Relaxed structures from a DFT study of these cases:
- (cyclopentadienyl)tris(dimethylamido)hafnium adsorbed on a full inhibitor layer of isopropanol (bound by iPrOH → C3H7O* + ½ H2; 4.0 per nm²) on bare W(110)
- the reaction HfCp(NMe2)3 → C11H22HfN3* + H* (by C-H scission; HfCp(NMe2)3 = (cyclopentadienyl)tris(dimethylamido)hafnium) at a full inhibitor layer of isopropanol (bound by iPrOH → C3H7O* + ½ H2; 4.0 per nm²) on bare W(110)
- the reaction [C3H7O]* + HfCp(NMe2)3 → NMe2* + [C3H7O]Hf(C5H5)(NMe2)2 (HfCp(NMe2)3 = (cyclopentadienyl)tris(dimethylamido)hafnium) at a full inhibitor layer of isopropanol (bound by iPrOH → C3H7O* + ½ H2; 4.0 per nm²) on bare W(110)
- the reaction HfCp(NMe2)3 → Hf(C5H5)(NMe2)2* + NMe2* (HfCp(NMe2)3 = (cyclopentadienyl)tris(dimethylamido)hafnium) at a full inhibitor layer of isopropanol (bound by iPrOH → C3H7O* + ½ H2; 4.0 per nm²) on bare W(110)
- (cyclopentadienyl)tris(dimethylamido)hafnium adsorbed on a full inhibitor layer of isopropanol (bound by iPrOH → C3H7O* + ½ H2; 4.0 per nm²), less one molecule per cell, on bare W(110)
- the reaction [C3H7O]* + HfCp(NMe2)3 → NMe2* + [C3H7O]Hf(C5H5)(NMe2)2 (HfCp(NMe2)3 = (cyclopentadienyl)tris(dimethylamido)hafnium) at a full inhibitor layer of isopropanol (bound by iPrOH → C3H7O* + ½ H2; 4.0 per nm²), less one molecule per cell, on bare W(110)
- the reaction HfCp(NMe2)3 → C11H22HfN3* + H* (by C-H scission; HfCp(NMe2)3 = (cyclopentadienyl)tris(dimethylamido)hafnium) at a full inhibitor layer of isopropanol (bound by iPrOH → C3H7O* + ½ H2; 4.0 per nm²), less one molecule per cell, on bare W(110)
- the reaction HfCp(NMe2)3 → Hf(C5H5)(NMe2)2* + NMe2* (HfCp(NMe2)3 = (cyclopentadienyl)tris(dimethylamido)hafnium) at a full inhibitor layer of isopropanol (bound by iPrOH → C3H7O* + ½ H2; 4.0 per nm²), less one molecule per cell, on bare W(110)

They can include metastable forms and reference structures, such as a clean host or a free molecule. Learned potentials proposed many of the starting structures, and made any amorphous part.

A slab (C29H65HfN3O6W84), relaxed in r2SCAN+rVV10 with the first 42 atoms held:
188
Lattice="12.9382 0 0 -5.9863 11.47 0 0 0 30" pbc="T T F"
W 3.862 0.273 6
W 11.586 0.819 6
W 6.373 1.365 6
W 1.159 1.912 6
W 8.883 2.458 6
W 3.669 3.004 6
W -1.545 3.55 6
W 6.179 4.096 6
W 0.965 4.643 6
W 8.69 5.189 6
W 3.476 5.735 6
W -1.738 6.281 6
W 5.986 6.827 6
W 0.772 7.374 6
W 8.497 7.92 6
W 3.283 8.466 6
W -1.931 9.012 6
W 5.793 9.558 6
W 0.579 10.104 6
W -4.635 10.651 6
W 3.09 11.197 6
W 0 0 8.235
W 7.724 0.546 8.235
W 2.51 1.092 8.235
W 10.235 1.639 8.235
W 5.021 2.185 8.235
W -0.193 2.731 8.235
W 7.531 3.277 8.235
W 2.317 3.823 8.235
W 10.042 4.37 8.235
W 4.828 4.916 8.235
W -0.386 5.462 8.235
W 7.338 6.008 8.235
W 2.124 6.554 8.235
W -3.09 7.101 8.235
W 4.635 7.647 8.235
W -0.579 8.193 8.235
W 7.145 8.739 8.235
W 1.931 9.285 8.235
W -3.283 9.832 8.235
W 4.441 10.378 8.235
W -0.772 10.924 8.235
W 3.866 0.28 10.456
W 11.583 0.827 10.454
W 6.366 1.357 10.487
W 1.151 1.9 10.478
W 8.884 2.466 10.465
W 3.666 2.995 10.486
W -1.547 3.553 10.49
W 6.175 4.087 10.49
W 0.96 4.634 10.47
W 8.685 5.176 10.461
W 3.481 5.739 10.465
W -1.734 6.279 10.485
W 5.975 6.813 10.456
W 0.775 7.373 10.457
W 8.496 7.916 10.462
W 3.284 8.464 10.488
W -1.925 9.014 10.503
W 5.785 9.562 10.472
W 0.573 10.091 10.483
W -4.635 10.656 10.495
W 3.085 11.191 10.468
W 7.73 0.515 12.605
W 10.176 1.579 12.613
W 4.96 2.078 12.65
W 2.288 3.807 12.605
W -0.368 5.555 12.648
W 7.333 5.998 12.591
W 2.101 6.476 12.611
W 7.138 8.692 12.615
W 2.01 9.222 12.641
W -3.267 9.875 12.573
W 4.52 10.434 12.64
W 12.912 0.024 12.7
W 2.495 1.131 12.7
W -0.28 2.764 12.652
W 7.552 3.293 12.688
W 9.97 4.373 12.683
W 4.831 4.937 12.69
W -3.127 7.092 12.654
W 4.664 7.584 12.678
W -0.549 8.182 12.713
W -0.734 10.925 12.704
O -4.142 8.562 14.028
O 5.775 3.412 14.075
O -1.214 4.251 14.084
O 3.813 9.092 14.102
O 1.32 0.349 14.347
O -0.732 9.512 14.368
H 1.19 9.745 15.026
H 0.442 2.002 15.161
H 7.179 6.846 15.357
C 8.439 8.597 15.448
C 1.001 1.12 15.52
H 2.829 2.246 15.521
C 5.644 3.181 15.522
C -1.335 4.486 15.527
C 4.201 9.117 15.513
H 5.299 9.165 15.481
H 7.573 9.266 15.499
C 0.181 9.627 15.47
H 5.93 0.281 15.606
H 5.087 2.243 15.618
H 7.578 2.231 15.624
H 3.906 4.457 15.609
H -1.89 5.431 15.59
H 0.627 5.376 15.595
H 3.871 11.247 15.618
H 9.805 3.311 15.67
H 8.881 6.509 15.731
H 4.26 6.976 15.66
H 0.34 7.497 15.689
H -3.106 10.17 15.83
C 8.057 7.209 15.906
H 6.211 11.39 15.887
H 11.29 2.401 15.957
H 7.583 3.967 15.984
H 5.435 5.242 16.048
H 2.686 7.68 16.02
C 7.023 3.036 16.117
C 10.795 3.36 16.129
C 4.86 4.317 16.128
C 3.761 7.818 16.145
H -2.47 8.544 16.059
C 2.27 1.594 16.198
H 0.575 3.72 16.194
C 0.026 4.66 16.16
C -3.344 9.176 16.209
C 3.669 10.349 16.209
C 0.166 8.373 16.318
C -0.133 10.879 16.261
C 0.115 0.312 16.442
H 2.594 10.283 16.375
H 2.905 0.747 16.467
H -1.145 10.832 16.666
H -0.785 8.252 16.835
H -5.317 10.951 16.882
H 7.83 7.233 16.975
H 2.03 2.149 17.109
H 0.949 8.427 17.078
H 0.566 10.999 17.093
H 6.95 2.811 17.184
H 10.684 3.516 17.205
H 4.661 4.115 17.184
H -0.105 5.026 17.182
H 3.999 7.814 17.211
H 4.161 10.448 17.18
H -0.256 0.94 17.256
H -3.579 9.231 17.276
H -2.3 6.844 17.696
H 6.328 8.802 17.727
H 8.545 5.2 17.985
H 5.923 6.364 18.06
C -2.548 6.291 18.59
C 9.283 5.424 18.741
C 6.508 8.873 18.813
H -2.196 10.532 18.836
H -1.527 8.898 18.862
H 7.209 9.692 18.98
C 6.092 6.547 19.132
H 5.547 9.145 19.277
N 7.023 7.634 19.355
C -1.984 9.667 19.483
H 6.455 5.616 19.577
H 5.11 6.763 19.581
C -1.833 6.304 19.813
H -0.941 6.878 20.02
C 9.305 4.916 20.061
N -3.186 9.185 20.125
H -1.237 10 20.222
H -4.075 11.105 20.225
Hf 8.82 7.373 20.289
H 8.588 4.235 20.496
C -2.502 5.458 20.721
C -3.8 10.267 20.884
H -4.704 9.927 21.394
H -3.113 10.663 21.648
H -2.219 5.266 21.745
H 6.144 7.23 21.954
N 8.215 7.355 22.242
C 6.874 7.229 22.765
H -2.736 7.531 22.909
H 6.743 6.3 23.343
C -3.745 7.384 23.307
H 6.627 8.062 23.442
H 9.197 6.454 23.899
H -3.94 8.212 24.006

A slab (C29H65HfN3O6W84), relaxed in r2SCAN+rVV10 with the first 42 atoms held:
188
Lattice="12.9382 0 0 -5.9863 11.47 0 0 0 30" pbc="T T F"
W 3.862 0.273 6
W 11.586 0.819 6
W 6.373 1.365 6
W 1.159 1.912 6
W 8.883 2.458 6
W 3.669 3.004 6
W -1.545 3.55 6
W 6.179 4.096 6
W 0.965 4.643 6
W 8.69 5.189 6
W 3.476 5.735 6
W -1.738 6.281 6
W 5.986 6.827 6
W 0.772 7.374 6
W 8.497 7.92 6
W 3.283 8.466 6
W -1.931 9.012 6
W 5.793 9.558 6
W 0.579 10.104 6
W -4.635 10.651 6
W 3.09 11.197 6
W 0 0 8.235
W 7.724 0.546 8.235
W 2.51 1.092 8.235
W 10.235 1.639 8.235
W 5.021 2.185 8.235
W -0.193 2.731 8.235
W 7.531 3.277 8.235
W 2.317 3.823 8.235
W 10.042 4.37 8.235
W 4.828 4.916 8.235
W -0.386 5.462 8.235
W 7.338 6.008 8.235
W 2.124 6.554 8.235
W -3.09 7.101 8.235
W 4.635 7.647 8.235
W -0.579 8.193 8.235
W 7.145 8.739 8.235
W 1.931 9.285 8.235
W -3.283 9.832 8.235
W 4.441 10.378 8.235
W -0.772 10.924 8.235
W 3.866 0.28 10.455
W 11.584 0.827 10.455
W 6.365 1.357 10.488
W 1.151 1.899 10.478
W 8.884 2.466 10.466
W 3.665 2.995 10.486
W -1.546 3.553 10.49
W 6.175 4.087 10.49
W 0.96 4.634 10.471
W 8.685 5.176 10.462
W 3.48 5.739 10.464
W -1.734 6.28 10.485
W 5.974 6.813 10.457
W 0.775 7.373 10.458
W 8.496 7.915 10.462
W 3.284 8.465 10.488
W -1.926 9.014 10.503
W 5.785 9.562 10.472
W 0.573 10.091 10.483
W -4.635 10.656 10.495
W 3.085 11.191 10.469
W 7.73 0.515 12.605
W 10.177 1.579 12.613
W 2.288 3.807 12.605
W -0.369 5.556 12.649
W 7.332 5.997 12.593
W 2.101 6.476 12.611
W 7.138 8.691 12.617
W 2.011 9.222 12.642
W -3.267 9.874 12.573
W 4.521 10.436 12.64
W 12.913 0.023 12.702
W 2.496 1.132 12.7
W 4.958 2.077 12.65
W -0.279 2.764 12.652
W 7.551 3.294 12.689
W 9.972 4.372 12.682
W 4.831 4.936 12.69
W -3.128 7.09 12.654
W 4.663 7.583 12.677
W -0.549 8.182 12.714
W -0.733 10.925 12.704
O -4.14 8.559 14.027
O 5.768 3.411 14.076
O -1.211 4.25 14.084
O 3.809 9.093 14.098
O 1.324 0.348 14.348
O -0.734 9.512 14.369
H 1.188 9.736 15.029
H 0.443 1.996 15.167
H 7.195 6.83 15.353
C 8.44 8.592 15.447
C 1.005 1.116 15.523
H 2.832 2.242 15.524
C 5.643 3.183 15.523
C -1.335 4.482 15.527
C 4.191 9.112 15.511
H 5.289 9.149 15.484
H 7.571 9.257 15.498
C 0.178 9.628 15.472
H 5.939 0.283 15.596
H 5.087 2.244 15.623
H 7.577 2.234 15.623
H 3.902 4.454 15.615
H -1.891 5.426 15.591
H 0.622 5.384 15.601
H 3.891 11.246 15.622
H 9.81 3.299 15.66
H 8.897 6.51 15.741
H 4.233 6.971 15.659
H 0.32 7.497 15.703
H -3.108 10.169 15.827
C 8.065 7.203 15.906
H 6.221 11.375 15.89
H 11.297 2.397 15.962
H 7.584 3.971 15.976
H 5.43 5.247 16.037
H 2.661 7.686 16.001
C 7.024 3.041 16.114
C 10.797 3.354 16.127
C 4.859 4.32 16.128
C 3.735 7.816 16.138
H -2.472 8.544 16.062
C 2.272 1.591 16.202
H 0.581 3.721 16.183
C 0.027 4.658 16.16
C -3.346 9.175 16.209
C 3.668 10.349 16.206
C 0.154 8.378 16.326
C -0.131 10.886 16.255
C 0.122 0.303 16.445
H 2.592 10.299 16.36
H 2.908 0.744 16.471
H -1.145 10.845 16.657
H -0.796 8.269 16.847
H -5.305 10.947 16.888
H 7.83 7.229 16.974
H 2.032 2.146 17.112
H 0.94 8.431 17.084
H 0.566 11.005 17.089
H 6.954 2.821 17.183
H 10.677 3.514 17.201
H 4.669 4.125 17.187
H -0.104 5.013 17.186
H 3.961 7.81 17.207
H 4.151 10.436 17.184
H -0.254 0.931 17.257
H -3.582 9.234 17.275
H -2.279 6.824 17.732
H 6.314 8.818 17.718
H 8.545 5.202 17.987
H 5.908 6.388 18.022
C -2.551 6.279 18.624
C 9.269 5.424 18.757
C 6.491 8.88 18.804
H -2.169 10.507 18.811
H -1.52 8.867 18.877
H 7.188 9.701 18.98
C 6.079 6.553 19.097
N 7.009 7.636 19.336
H 5.528 9.143 19.269
H 6.441 5.615 19.526
H 5.097 6.762 19.55
C -1.976 9.653 19.477
C -1.864 6.297 19.863
C 9.256 4.926 20.08
H -0.972 6.864 20.086
N -3.193 9.198 20.11
H -1.236 9.991 20.22
H -4.069 11.126 20.158
Hf 8.799 7.393 20.287
H 8.523 4.255 20.503
C -2.562 5.463 20.762
C -3.805 10.302 20.838
H -4.714 9.982 21.35
H -3.119 10.712 21.595
H -2.302 5.276 21.793
H 6.107 7.308 21.933
N 8.176 7.42 22.233
C 6.83 7.316 22.749
H -2.778 7.596 22.912
H 6.685 6.4 23.345
C -3.791 7.466 23.305
H 6.587 8.165 23.408
H 9.14 6.549 23.917
H -3.985 8.31 23.984

A slab (C29H65HfN3O6W84), relaxed in r2SCAN+rVV10 with the first 42 atoms held:
188
Lattice="12.9382 0 0 -5.9863 11.47 0 0 0 30" pbc="T T F"
W 3.862 0.273 6
W 11.586 0.819 6
W 6.373 1.365 6
W 1.159 1.912 6
W 8.883 2.458 6
W 3.669 3.004 6
W -1.545 3.55 6
W 6.179 4.096 6
W 0.965 4.643 6
W 8.69 5.189 6
W 3.476 5.735 6
W -1.738 6.281 6
W 5.986 6.827 6
W 0.772 7.374 6
W 8.497 7.92 6
W 3.283 8.466 6
W -1.931 9.012 6
W 5.793 9.558 6
W 0.579 10.104 6
W -4.635 10.651 6
W 3.09 11.197 6
W 0 0 8.235
W 7.724 0.546 8.235
W 2.51 1.092 8.235
W 10.235 1.639 8.235
W 5.021 2.185 8.235
W -0.193 2.731 8.235
W 7.531 3.277 8.235
W 2.317 3.823 8.235
W 10.042 4.37 8.235
W 4.828 4.916 8.235
W -0.386 5.462 8.235
W 7.338 6.008 8.235
W 2.124 6.554 8.235
W -3.09 7.101 8.235
W 4.635 7.647 8.235
W -0.579 8.193 8.235
W 7.145 8.739 8.235
W 1.931 9.285 8.235
W -3.283 9.832 8.235
W 4.441 10.378 8.235
W -0.772 10.924 8.235
W 8.686 5.175 10.444
W 5.973 6.813 10.449
W 0.756 7.369 10.445
W 3.864 0.283 10.467
W 11.589 0.807 10.46
W 6.369 1.357 10.485
W 1.169 1.923 10.486
W 8.893 2.454 10.452
W 3.678 3.009 10.478
W -1.537 3.549 10.481
W 6.191 4.067 10.453
W 0.96 4.652 10.496
W 3.461 5.739 10.497
W -1.74 6.28 10.476
W 8.495 7.925 10.471
W 3.285 8.451 10.504
W -1.946 9.018 10.489
W 5.776 9.544 10.498
W 0.564 10.092 10.47
W -4.635 10.65 10.51
W 3.095 11.19 10.455
W 1.931 9.289 12.548
W 7.761 0.469 12.587
W 2.564 1.154 12.623
W 10.211 1.539 12.579
W 9.984 4.359 12.635
W 4.784 4.973 12.593
W -0.412 5.537 12.65
W 7.308 5.924 12.577
W -3.17 7.097 12.631
W 7.126 8.61 12.612
W 12.894 0.005 12.69
W 5.044 2.061 12.688
W -0.243 2.74 12.654
W 7.578 3.284 12.664
W 2.05 6.566 12.726
W -0.652 8.23 12.688
W -3.313 9.902 12.699
W 4.506 10.371 12.708
W -0.747 10.921 12.685
W 2.323 3.799 12.809
W 4.657 7.586 12.84
H 0.305 6.895 13.72
O -1.259 4.129 14.033
O -4.147 8.488 14.072
O 1.589 0.042 14.17
O 6.477 2.656 14.285
O 4.323 9.119 14.408
O -0.766 9.538 14.388
C 3.964 4.412 14.598
C 4.342 5.895 14.643
C 3.027 6.58 14.894
C 2.53 4.294 14.971
H 1.19 9.775 14.96
H 4.654 3.713 15.058
C 1.965 5.632 15.141
H 1.218 1.751 15.2
H 7.209 6.666 15.167
H 7.822 0.631 15.291
H 10.054 3.89 15.255
H 5.153 6.101 15.335
H -1.886 6.197 15.339
H 2.997 7.596 15.277
H 6.001 9.866 15.268
H 10.28 0.119 15.435
C -1.811 4.08 15.401
C 0.205 9.57 15.438
C 1.61 0.762 15.459
H 3.566 1.69 15.482
H 8.898 2.018 15.46
H 11.634 2.006 15.546
H 8.885 6.224 15.521
H 0.091 7.416 15.465
C 8.529 8.335 15.502
H 2.189 3.471 15.6
H 7.989 4.288 15.639
C 4.999 9.561 15.598
C 6.819 2.515 15.667
H 7.716 9.031 15.713
H -2.411 11.433 15.669
C 7.982 1.564 15.844
C 8.086 6.921 15.773
H 5.714 0.146 15.859
C 3.035 0.86 15.952
C -1.602 5.415 16.046
H -2.363 8.025 16.032
H 12.631 0.019 16.059
C -1.194 2.922 16.133
H -2.862 9.707 16.076
C 4.249 10.758 16.144
H 5.929 2.115 16.166
C 7.174 3.874 16.236
H 6.334 4.567 16.191
C 0.267 8.235 16.155
H -0.136 3.117 16.314
H -0.549 5.534 16.297
H 5.642 7.606 16.279
C -3.18 8.693 16.291
H 3.198 10.494 16.272
C -0.103 10.691 16.405
C 0.688 0.135 16.475
H 1.273 8.126 16.564
C 5.133 8.487 16.655
H 7.827 6.803 16.829
H -4.931 10.645 16.837
H 8.12 1.317 16.9
H -2.211 5.505 16.947
H 3.068 0.959 17.04
H -0.436 8.183 16.989
H -0.991 10.454 16.993
H 11.246 2.785 17.097
H 4.165 8.186 17.059
H 0.727 10.837 17.098
H 4.65 11.078 17.109
H 3.57 3.121 17.203
H 0.616 0.809 17.332
H 7.506 3.786 17.275
Hf 2.1 5.868 17.401
H -3.386 8.603 17.361
H 5.724 8.888 17.485
H 5.218 3.446 17.724
H 2.246 9.331 17.704
C 4.165 3.631 17.957
N 3.875 5.049 17.981
H 1.691 2.773 18.19
N 0.767 4.654 18.373
H 5.871 5.611 18.368
H 0.013 2.718 18.736
N 2.158 7.472 18.691
C 2.208 8.914 18.707
C 0.952 3.287 18.804
C 4.866 5.728 18.799
H -0.482 6.298 18.814
H 3.967 3.158 18.932
H -1.281 4.72 18.891
H 4.654 6.792 18.873
C -0.339 5.251 19.096
H 1.335 9.348 19.221
H 3.104 9.272 19.237
H 4.904 5.311 19.818
H 1.287 3.227 19.853
H 2.225 5.907 20.123
C 2.215 6.999 20.073
H -0.179 5.217 20.185
H 1.349 7.356 20.649
H 3.12 7.363 20.579

A slab (C29H65HfN3O6W84), relaxed in r2SCAN+rVV10 with the first 42 atoms held:
188
Lattice="12.9382 0 0 -5.9863 11.47 0 0 0 30" pbc="T T F"
W 3.862 0.273 6
W 11.586 0.819 6
W 6.373 1.365 6
W 1.159 1.912 6
W 8.883 2.458 6
W 3.669 3.004 6
W -1.545 3.55 6
W 6.179 4.096 6
W 0.965 4.643 6
W 8.69 5.189 6
W 3.476 5.735 6
W -1.738 6.281 6
W 5.986 6.827 6
W 0.772 7.374 6
W 8.497 7.92 6
W 3.283 8.466 6
W -1.931 9.012 6
W 5.793 9.558 6
W 0.579 10.104 6
W -4.635 10.651 6
W 3.09 11.197 6
W 0 0 8.235
W 7.724 0.546 8.235
W 2.51 1.092 8.235
W 10.235 1.639 8.235
W 5.021 2.185 8.235
W -0.193 2.731 8.235
W 7.531 3.277 8.235
W 2.317 3.823 8.235
W 10.042 4.37 8.235
W 4.828 4.916 8.235
W -0.386 5.462 8.235
W 7.338 6.008 8.235
W 2.124 6.554 8.235
W -3.09 7.101 8.235
W 4.635 7.647 8.235
W -0.579 8.193 8.235
W 7.145 8.739 8.235
W 1.931 9.285 8.235
W -3.283 9.832 8.235
W 4.441 10.378 8.235
W -0.772 10.924 8.235
W 8.89 2.446 10.438
W 5.98 6.814 10.448
W 3.867 0.293 10.455
W 11.595 0.82 10.468
W 6.37 1.356 10.481
W 1.168 1.923 10.507
W 3.674 2.999 10.489
W -1.535 3.552 10.483
W 6.19 4.068 10.456
W 0.958 4.64 10.505
W 8.69 5.177 10.452
W 3.465 5.736 10.491
W -1.733 6.283 10.478
W 0.754 7.357 10.452
W 8.492 7.921 10.459
W 3.289 8.453 10.504
W -1.938 9.013 10.498
W 5.777 9.555 10.497
W 0.572 10.088 10.464
W -4.633 10.661 10.5
W 3.1 11.19 10.461
W 7.766 0.472 12.572
W 10.216 1.593 12.591
W 9.924 4.351 12.571
W 4.764 4.994 12.607
W 7.28 5.948 12.578
W -3.173 7.066 12.644
W 7.148 8.636 12.608
W 1.937 9.267 12.566
W -3.282 9.875 12.594
W 12.91 0.007 12.713
W 2.542 1.131 12.689
W 5.024 2.051 12.684
W -0.279 2.76 12.694
W 7.527 3.282 12.668
W -0.377 5.49 12.738
W 2.009 6.559 12.694
W -0.587 8.214 12.676
W 4.514 10.402 12.691
W -0.761 10.931 12.669
W 2.343 3.796 12.79
W 4.679 7.608 12.814
H -1.468 6.879 13.733
O -4.13 8.529 14.035
O 1.42 0.257 14.314
O 6.36 2.759 14.281
O -0.622 4.101 14.35
O -0.811 9.61 14.337
O 4.199 9.117 14.355
C 3.866 4.481 14.577
C 4.175 5.98 14.611
H 10.253 4.19 14.727
C 2.84 6.599 14.909
H 4.585 3.8 15.017
C 2.444 4.312 14.969
H 1.079 10.098 14.953
C 1.838 5.622 15.215
H 7.303 6.695 15.234
H 7.49 0.636 15.327
H 11.083 1.949 15.3
H 0.889 1.978 15.291
C -1.702 4.087 15.274
H 4.986 6.239 15.285
H 0.464 7.626 15.291
H 2.788 7.618 15.264
H 5.754 10.014 15.306
H 3.4 1.559 15.395
H 8.682 1.932 15.401
C 0.13 9.742 15.41
H 2.136 3.448 15.549
C -4.41 8.452 15.465
H 3.745 11.431 15.496
C 1.32 1.003 15.555
H 9.006 6.369 15.565
H 7.672 9.114 15.62
C 4.796 9.564 15.597
C 6.682 2.608 15.668
H 8.099 4.208 15.721
H -1.448 6.198 15.68
C 7.756 1.562 15.842
C 8.173 7.029 15.811
H -2.914 9.919 15.832
H 5.328 0.21 15.925
C 11.196 2.774 16.012
H 6.443 4.729 16.022
C 0.367 8.405 16.048
H 12.338 0.214 16.129
H -2.375 8.262 16.081
C 2.698 1.196 16.153
H 5.755 2.304 16.173
C 7.163 3.938 16.217
C -1.59 5.262 16.216
H 5.744 7.711 16.167
C -3.211 8.947 16.218
C 3.898 10.618 16.205
C -0.347 10.762 16.422
C 0.403 0.309 16.536
H -0.804 2.641 16.549
H 2.923 10.187 16.451
H 3.079 0.261 16.557
H 1.295 8.444 16.62
C 5.07 8.453 16.585
H 10.369 2.75 16.726
H -0.437 8.142 16.735
H 4.424 4.74 16.838
H -5.2 10.793 16.802
H 7.924 1.338 16.898
H -0.732 5.095 16.87
H -2.471 5.33 16.858
H 7.944 6.939 16.877
H 4.159 7.951 16.921
H 2.646 1.918 16.967
H -1.185 10.366 16.996
H 0.456 10.993 17.124
H 4.338 11.02 17.122
H 7.335 3.87 17.295
H -3.434 9.031 17.285
H 0.346 0.905 17.45
Hf 1.537 5.523 17.506
H 5.56 8.89 17.461
C 4.58 5.127 17.842
H 5.383 5.878 17.795
N 0.944 3.75 18.401
N 3.359 5.675 18.38
H -1.169 3.927 18.498
H 4.952 4.299 18.468
H 2.953 3.141 18.71
N 0.575 6.895 18.677
H 2.238 8.202 18.681
H 0.662 9.01 18.707
H -1.381 7.693 18.773
H -0.542 2.351 18.958
C -0.341 3.432 19
H -1.28 5.938 18.977
H 1.738 1.911 19.089
C 1.957 2.989 19.124
C 1.22 8.135 19.071
C -0.774 6.876 19.198
C 3.551 6.038 19.773
H 4.267 6.868 19.874
H -0.368 3.721 20.063
H 1.99 3.274 20.188
H 2.613 6.331 20.24
H 1.276 8.219 20.167
H 3.96 5.188 20.338
H -0.781 7.007 20.29

A slab (C18H42O6W84), relaxed in r2SCAN+rVV10 with the first 42 atoms held:
150
Lattice="12.9382 0 0 -5.9863 11.47 0 0 0 25" pbc="T T F"
W 3.862 0.273 6
W 11.586 0.819 6
W 6.373 1.365 6
W 1.159 1.912 6
W 8.883 2.458 6
W 3.669 3.004 6
W -1.545 3.55 6
W 6.179 4.096 6
W 0.965 4.643 6
W 8.69 5.189 6
W 3.476 5.735 6
W -1.738 6.281 6
W 5.986 6.827 6
W 0.772 7.374 6
W 8.497 7.92 6
W 3.283 8.466 6
W -1.931 9.012 6
W 5.793 9.558 6
W 0.579 10.104 6
W -4.635 10.651 6
W 3.09 11.197 6
W 0 0 8.235
W 7.724 0.546 8.235
W 2.51 1.092 8.235
W 10.235 1.639 8.235
W 5.021 2.185 8.235
W -0.193 2.731 8.235
W 7.531 3.277 8.235
W 2.317 3.823 8.235
W 10.042 4.37 8.235
W 4.828 4.916 8.235
W -0.386 5.462 8.235
W 7.338 6.008 8.235
W 2.124 6.554 8.235
W -3.09 7.101 8.235
W 4.635 7.647 8.235
W -0.579 8.193 8.235
W 7.145 8.739 8.235
W 1.931 9.285 8.235
W -3.283 9.832 8.235
W 4.441 10.378 8.235
W -0.772 10.924 8.235
W 8.886 2.456 10.448
W 3.867 0.279 10.458
W 11.588 0.832 10.459
W 6.366 1.354 10.483
W 1.15 1.901 10.483
W 3.667 2.995 10.486
W -1.543 3.557 10.489
W 6.178 4.088 10.491
W 0.956 4.63 10.477
W 8.689 5.18 10.463
W 3.481 5.741 10.461
W -1.726 6.287 10.481
W 5.978 6.815 10.458
W 0.769 7.363 10.465
W 8.496 7.921 10.46
W 3.285 8.465 10.49
W -1.923 9.013 10.505
W 5.785 9.567 10.477
W 0.575 10.085 10.487
W -4.633 10.659 10.495
W 3.086 11.19 10.466
W 7.74 0.527 12.595
W 10.189 1.625 12.609
W 2.319 3.799 12.592
W 9.923 4.391 12.599
W 7.306 6.024 12.593
W 2.108 6.467 12.608
W -3.125 7.094 12.642
W 7.143 8.704 12.624
W 2.013 9.218 12.634
W -3.266 9.87 12.578
W 4.521 10.451 12.638
W 12.919 0.023 12.703
W 2.503 1.132 12.699
W 4.972 2.073 12.653
W -0.298 2.77 12.693
W 7.515 3.284 12.674
W 4.825 4.94 12.697
W -0.352 5.51 12.707
W 4.665 7.587 12.683
W -0.535 8.165 12.72
W -0.731 10.918 12.704
O -4.132 8.559 14.043
O 5.787 3.417 14.078
O 3.839 9.097 14.105
O 1.348 0.367 14.344
O -0.574 4.166 14.355
O -0.681 9.508 14.371
H 10.314 4.39 14.75
H 1.237 9.866 14.988
H 0.524 2.027 15.229
C -1.647 4.239 15.298
H 11.08 2.096 15.439
H 7.146 6.924 15.351
H 5.384 9.267 15.409
C 1.078 1.131 15.541
H 2.928 2.215 15.49
C 5.725 3.199 15.533
C -4.446 8.602 15.47
C 4.296 9.147 15.498
H 7.673 9.323 15.546
C 0.249 9.677 15.455
H 5.75 0.289 15.586
H 7.633 2.186 15.557
H -1.438 6.352 15.558
H 4.464 7.015 15.595
H 3.842 11.252 15.622
H 5.149 2.277 15.661
H 4.034 4.527 15.684
H 0.586 7.563 15.695
H 8.818 6.495 15.772
H -2.927 10.067 15.808
H 7.714 3.924 15.898
C 8.028 7.236 15.921
H 6.299 11.394 15.945
C 7.127 3.015 16.063
C 11.143 2.968 16.099
H 5.596 5.263 16.095
H -2.413 8.399 16.064
C 2.372 1.58 16.185
C 4.997 4.354 16.173
C -1.438 5.451 16.175
H 2.91 7.633 16.154
C 3.984 7.823 16.15
C -3.234 9.099 16.205
C 3.719 10.344 16.219
C 0.336 8.431 16.309
C -0.124 10.905 16.259
H 2.659 10.209 16.43
C 0.225 0.299 16.476
H 2.998 0.725 16.451
H 10.231 3.016 16.697
H -0.472 5.374 16.682
H -0.944 2.847 16.771
H -0.601 8.24 16.833
H -1.061 10.75 16.797
H -2.228 5.526 16.927
H -5.19 10.928 16.871
H 7.764 7.267 16.982
H 0.656 11.137 16.989
H 2.158 2.155 17.09
H 7.092 2.806 17.136
H 1.113 8.562 17.066
H 4.82 4.14 17.23
H 4.351 7.816 17.18
H 4.242 10.475 17.169
H -0.113 0.899 17.323
H -3.444 9.196 17.274
